Relaxed structures: Al0.25Ga0.75As/Al0.0625Ga0.9375As on GaAs(001)

Each layer is strained to the substrate's lattice, and an alloy is one quasirandom cell.

A superlattice of the two layers (Al9As48Ga39), relaxed in r2SCAN:
96
Lattice="7.9917 0 0 0 7.9917 0 0 0 33.9282" pbc="T T T"
Al 0.002 0 0.71
Ga 3.998 0 0.711
Ga 0 3.996 0.707
Ga 3.996 3.996 0.711
As 1.996 0 2.126
As 5.996 0 2.124
As 1.997 3.996 2.127
As 5.994 3.996 2.125
Al 2 1.997 3.535
Ga 5.992 1.998 3.542
Al 1.999 5.995 3.535
Ga 5.992 5.994 3.541
As 0.001 5.994 4.949
As 0.003 1.998 4.951
As 3.993 1.999 4.952
As 3.994 5.993 4.95
Ga 3.999 3.998 6.366
Ga 7.989 3.998 6.366
Ga 3.999 7.99 6.366
Ga 7.989 7.99 6.366
As 1.998 0.003 7.78
As 5.994 0 7.781
As 1.999 3.994 7.779
As 5.993 3.996 7.78
Al 1.996 2 9.193
Ga 5.994 1.999 9.194
Ga 1.998 5.993 9.189
Ga 5.994 5.992 9.192
As 0.001 1.996 10.607
As 3.995 1.998 10.605
As -0.001 5.997 10.607
As 3.997 5.994 10.605
Al 0 0.001 12.021
Ga 3.999 0 12.021
Ga 3.998 3.996 12.019
Ga 7.991 3.997 12.018
As 1.996 0 13.436
As 2 3.996 13.435
As 5.993 3.997 13.435
As 5.996 7.99 13.436
Al 1.999 1.999 14.844
Al 1.999 5.993 14.845
Ga 5.992 1.999 14.851
Ga 5.992 5.992 14.852
As 0.003 1.996 16.261
As 3.993 1.999 16.263
As 0.003 5.996 16.262
As 3.993 5.993 16.263
Ga 3.999 0 17.68
Al 7.989 0 17.677
Ga 3.999 3.996 17.678
Ga 7.99 3.996 17.674
As 1.996 0 19.088
As 5.995 0 19.092
As 1.998 3.996 19.089
As 5.994 3.996 19.092
Ga 1.999 1.998 20.503
Ga 5.992 1.998 20.504
Ga 1.999 5.994 20.503
Ga 5.992 5.994 20.504
As 0 1.998 21.916
As 3.996 1.999 21.917
As 0 5.994 21.916
As 3.996 5.993 21.918
Ga 0 0 23.329
Ga 3.996 0 23.33
Ga 0 3.996 23.329
Ga 3.996 3.996 23.33
As 1.998 0 24.743
As 5.994 0 24.743
As 1.999 3.996 24.742
As 5.993 3.996 24.742
Ga 1.998 1.999 26.156
Ga 5.994 1.999 26.156
Ga 1.998 5.992 26.156
Ga 5.994 5.992 26.156
As 0 1.996 27.571
As 3.996 1.997 27.57
As 0 5.996 27.571
As 3.996 5.994 27.57
Al 0 0 28.984
Ga 3.996 0 28.986
Ga 0 3.996 28.981
Ga 3.996 3.996 28.982
As 1.996 0 30.398
As 5.995 0 30.397
As 1.999 3.996 30.396
As 5.993 3.996 30.395
Ga 1.999 1.999 31.812
Ga 5.992 1.999 31.81
Ga 1.999 5.992 31.812
Ga 5.992 5.992 31.81
As 3.997 1.999 33.226
As 7.99 1.996 33.225
As 3.997 5.992 33.226
As 7.99 5.996 33.225
